Relaxed point defects in Zn2SiS4 (Pnma)

Each is one defect in a periodic cell, named by the atoms that it adds and removes. Nearby atoms may have rearranged, and its site needn't be the most stable one. Unless it was free, the lattice is the bulk crystal's, which may come from another functional.

P in place of one S atom (PS31Si8Zn16, charge +1), relaxed in r2SCAN:
56
Lattice="0 7.7238 -6.3548 0 7.7238 6.3548 12.4661 0 0" pbc="T T T"
S 1.973 7.742 -4.986
S 8.094 7.765 -4.545
S 5.184 5.756 -4.395
Zn 10.42 7.637 -4.068
Zn 4.128 7.875 -4.134
Si 7.265 9.664 -4.035
Zn 8.297 4.163 -2.369
Si 5.148 5.801 -2.268
Zn 8.402 11.842 -2.297
Zn 8.133 7.608 -2.123
S 0.931 5.831 -1.874
S 7.285 9.774 -1.897
S 10.516 3.986 -1.779
S 4.28 3.951 -1.679
S 4.292 7.681 -1.742
S 4.266 11.683 -1.736
S 10.483 7.652 -1.647
S 1.305 1.906 -1.515
S 10.526 11.938 -1.381
S 7.17 13.546 -1.368
S 7.083 5.787 -1.296
S 1.048 9.674 -1.258
Si 11.41 5.78 -1.084
Zn 2.102 4.068 -0.954
Zn 2.135 7.579 -0.95
Zn 2.117 11.775 -0.88
Si 11.483 13.691 -0.608
Si 1.089 1.788 0.589
Zn 10.176 3.554 0.562
P 11.268 1.462 0.782
Si 1.079 9.614 0.874
Zn 10.335 11.372 0.949
S 11.314 5.673 1.035
Zn 10.371 7.793 1.03
S 5.312 1.947 1.409
S 1.761 3.65 1.408
S 1.951 7.746 1.43
S 5.363 9.614 1.387
S 1.964 11.456 1.484
S 11.45 13.406 1.489
S 8.141 11.493 1.643
S 8.188 3.78 1.708
S 11.564 9.587 1.741
S 5.167 5.733 1.908
S 8.259 7.769 1.929
Zn 3.995 3.679 2.242
Zn 4.132 7.847 2.208
Si 7.299 9.652 2.318
Zn 4.137 11.368 2.289
Si 5.215 5.79 4.042
Zn 8.324 7.74 4.385
S 7.255 9.78 4.458
S 4.403 7.675 4.594
S 0.873 5.844 4.67
S 10.732 8.017 5.339
Zn 2.281 7.506 5.354

P in place of one S atom (PS31Si8Zn16, charge +3), loosely relaxed in r2SCAN:
56
Lattice="0 7.7238 -6.3548 0 7.7238 6.3548 12.4661 0 0" pbc="T T T"
Zn 10.123 8.157 -5.471
P 1.146 7.005 -5.398
S 11.624 6.2 -4.972
S 8.102 7.766 -4.586
S 11.485 9.725 -4.638
S 5.199 5.729 -4.263
Si 7.336 9.69 -4.034
Zn 4.67 7.896 -3.788
Zn 8.404 4.065 -2.276
Zn 8.367 7.55 -2.176
Zn 8.331 11.822 -2.238
Si 5.222 5.683 -2.121
S 7.34 9.691 -1.903
S 0.957 5.805 -1.771
S 4.296 11.645 -1.776
S 4.314 3.836 -1.568
S 0.928 1.98 -1.505
S 10.567 3.996 -1.491
S 4.378 7.588 -1.506
S 10.56 7.703 -1.447
S 10.597 11.838 -1.365
S 7.086 13.564 -1.397
S 7.199 5.76 -1.294
Zn 2.135 7.595 -1.054
S 1.079 9.673 -1.097
S 1.071 13.839 -1.061
Zn 2.109 3.988 -0.889
Si 11.445 5.844 -0.891
Si 11.314 13.718 -0.782
Zn 2.342 11.628 -0.683
Si 0.804 1.664 0.595
Zn 10.251 11.068 0.804
Zn 10.31 3.813 0.865
Zn 10.332 7.843 0.942
Si 1.05 9.638 1.036
S 11.485 5.819 1.251
S 5.373 9.775 1.301
S 5.377 1.912 1.382
S 1.936 3.325 1.395
S 2.002 7.802 1.633
S 1.946 11.485 1.628
S 8.144 7.847 1.656
S 8.231 11.6 1.656
S 8.192 3.834 1.753
S 5.154 5.725 1.875
S 11.552 9.606 1.892
Zn 4.358 7.909 2.093
Zn 4.081 3.625 2.226
Si 7.318 9.734 2.233
Zn 4.125 11.337 2.436
Si 5.149 5.808 4.009
Zn 8.236 7.582 4.019
Zn 2.081 7.907 4.011
S 7.287 9.72 4.358
S 4.303 7.683 4.581
S 10.424 7.745 4.895

P in place of one S atom (PS31Si8Zn16, charge +2, atomic moments summing to 0.6 μB), relaxed in r2SCAN:
56
Lattice="0 7.7238 -6.3548 0 7.7238 6.3548 12.4661 0 0" pbc="T T T"
Zn 10.363 7.861 -5.424
S 1.934 7.822 -4.88
S 8.196 7.693 -4.653
S 11.545 9.65 -4.552
S 5.185 5.799 -4.434
Si 7.279 9.547 -4.153
Zn 4.102 7.883 -4.115
Zn 7.856 11.743 -2.484
Zn 8.321 4.046 -2.257
Si 5.194 5.794 -2.303
Zn 8.401 7.521 -2.273
S 7.236 9.597 -2.007
S 0.87 5.757 -1.857
S 4.3 11.668 -1.754
S 4.28 3.936 -1.746
S 4.304 7.66 -1.706
S 10.498 3.981 -1.462
S 7.134 5.804 -1.375
S 10.548 7.707 -1.388
S 7.085 13.526 -1.388
S 0.989 1.961 -1.218
P 0.411 10.264 -1.231
S 11.03 11.334 -1.178
Zn 2.182 11.96 -1.004
Zn 2.111 3.998 -0.94
Si 11.41 5.812 -0.866
Zn 2.287 7.152 -0.842
Si 11.626 13.466 -0.779
Si 1.044 1.961 0.916
Zn 10.365 3.699 0.923
Zn 10.346 7.879 1.016
Si 0.852 9.733 0.97
S 5.32 1.881 1.321
S 11.446 5.787 1.261
S 1.928 7.911 1.274
S 5.368 9.698 1.327
Zn 10.425 11.426 1.307
S 1.963 11.523 1.337
S 11.514 13.516 1.337
S 1.948 3.818 1.46
S 8.143 3.707 1.607
S 8.158 7.78 1.694
S 8.183 11.542 1.685
S 5.147 5.815 1.893
S 11.534 9.585 2.099
Zn 4.137 3.67 2.186
Zn 4.131 7.958 2.178
Zn 4.14 11.421 2.234
Si 7.313 9.664 2.262
Si 5.123 5.837 4.02
Zn 8.325 7.528 4.052
S 7.317 9.645 4.395
S 0.982 5.968 4.512
S 4.3 7.727 4.56
S 10.483 7.41 4.929
Zn 2.197 7.698 5.472

P in place of one S atom (PS31Si8Zn16, atomic moments summing to 0.5 μB), loosely relaxed in r2SCAN:
56
Lattice="0 7.7238 -6.3548 0 7.7238 6.3548 12.4661 0 0" pbc="T T T"
Zn 10.319 7.791 -5.354
S 2.005 7.767 -4.889
P 11.512 9.648 -4.734
S 8.127 7.76 -4.628
S 5.214 5.762 -4.416
Zn 4.167 7.87 -4.116
Si 7.298 9.649 -4.07
Zn 8.347 4.03 -2.252
Si 5.18 5.767 -2.286
Zn 8.327 7.536 -2.25
Zn 8.331 11.764 -2.253
S 7.284 9.651 -1.939
S 0.883 5.782 -1.81
S 4.268 3.919 -1.729
S 4.292 7.626 -1.725
S 4.291 11.66 -1.723
S 10.507 7.656 -1.485
S 10.512 11.632 -1.488
S 10.501 3.941 -1.43
S 7.126 5.776 -1.365
S 7.123 13.52 -1.368
S 1.053 9.649 -1.271
S 1.061 1.924 -1.218
Zn 2.115 7.538 -0.962
Zn 2.116 11.758 -0.96
Zn 2.106 4.041 -0.919
Si 11.396 5.8 -0.901
Si 11.394 13.491 -0.903
Si 1.149 1.923 0.92
Zn 10.356 7.912 0.908
Si 1.076 9.649 0.867
Zn 10.357 11.377 0.904
Zn 10.319 3.783 1
S 11.438 5.844 1.232
S 11.435 13.45 1.23
S 5.351 1.921 1.374
S 1.972 7.795 1.425
S 5.356 9.649 1.366
S 1.966 11.505 1.429
S 2 3.804 1.472
S 8.127 3.814 1.725
S 8.197 7.791 1.715
S 8.2 11.508 1.714
S 11.593 9.644 1.782
S 5.208 5.803 1.94
Zn 4.163 3.691 2.242
Zn 4.133 7.898 2.24
Zn 4.13 11.399 2.235
Si 7.307 9.65 2.274
Si 5.175 5.797 4.07
Zn 8.341 7.546 4.104
S 7.275 9.651 4.405
S 0.882 5.791 4.545
S 4.271 7.648 4.627
S 10.496 7.626 4.927
Zn 2.107 7.531 5.432

P in place of one S atom (PS31Si8Zn16, charge -1), relaxed in r2SCAN:
56
Lattice="0 7.7238 -6.3548 0 7.7238 6.3548 12.4661 0 0" pbc="T T T"
Zn 10.365 7.894 -5.437
S 1.967 7.797 -4.881
S 8.191 7.799 -4.637
S 11.57 9.652 -4.567
S 5.184 5.774 -4.415
Zn 4.131 7.889 -4.069
Si 7.306 9.656 -4.066
Zn 8.382 4.033 -2.27
Si 5.177 5.767 -2.285
Zn 8.346 7.539 -2.247
Zn 8.352 11.77 -2.248
S 7.295 9.656 -1.936
S 0.914 5.791 -1.765
S 4.295 3.909 -1.711
S 4.311 7.617 -1.711
S 4.312 11.685 -1.708
S 10.539 3.924 -1.464
S 10.507 7.635 -1.463
S 10.515 11.667 -1.471
S 7.144 5.768 -1.394
P 0.938 9.657 -1.377
S 7.143 13.538 -1.394
S 1.071 1.932 -1.214
Zn 2.08 7.698 -0.994
Zn 2.08 11.616 -0.998
Zn 2.128 4.046 -0.909
Si 11.424 5.79 -0.896
Si 11.426 13.514 -0.897
Si 1.056 9.658 0.788
Si 1.08 1.931 0.916
Zn 10.364 3.687 0.918
Zn 10.376 7.929 0.926
Zn 10.377 11.372 0.921
S 11.408 5.791 1.238
S 11.406 13.512 1.236
S 5.346 1.931 1.406
S 5.334 9.654 1.399
S 1.962 3.792 1.478
S 1.935 7.798 1.469
S 1.929 11.518 1.474
S 8.191 3.789 1.716
S 8.188 7.801 1.704
S 8.191 11.509 1.703
S 11.573 9.652 1.838
S 5.185 5.805 1.942
Zn 4.069 7.901 2.243
Zn 4.066 11.406 2.244
Zn 4.128 3.693 2.287
Si 7.293 9.656 2.274
Si 5.175 5.812 4.072
Zn 8.376 7.551 4.086
S 7.312 9.656 4.408
S 0.915 5.799 4.586
S 4.297 7.672 4.641
S 10.531 7.652 4.892
Zn 2.127 7.543 5.444
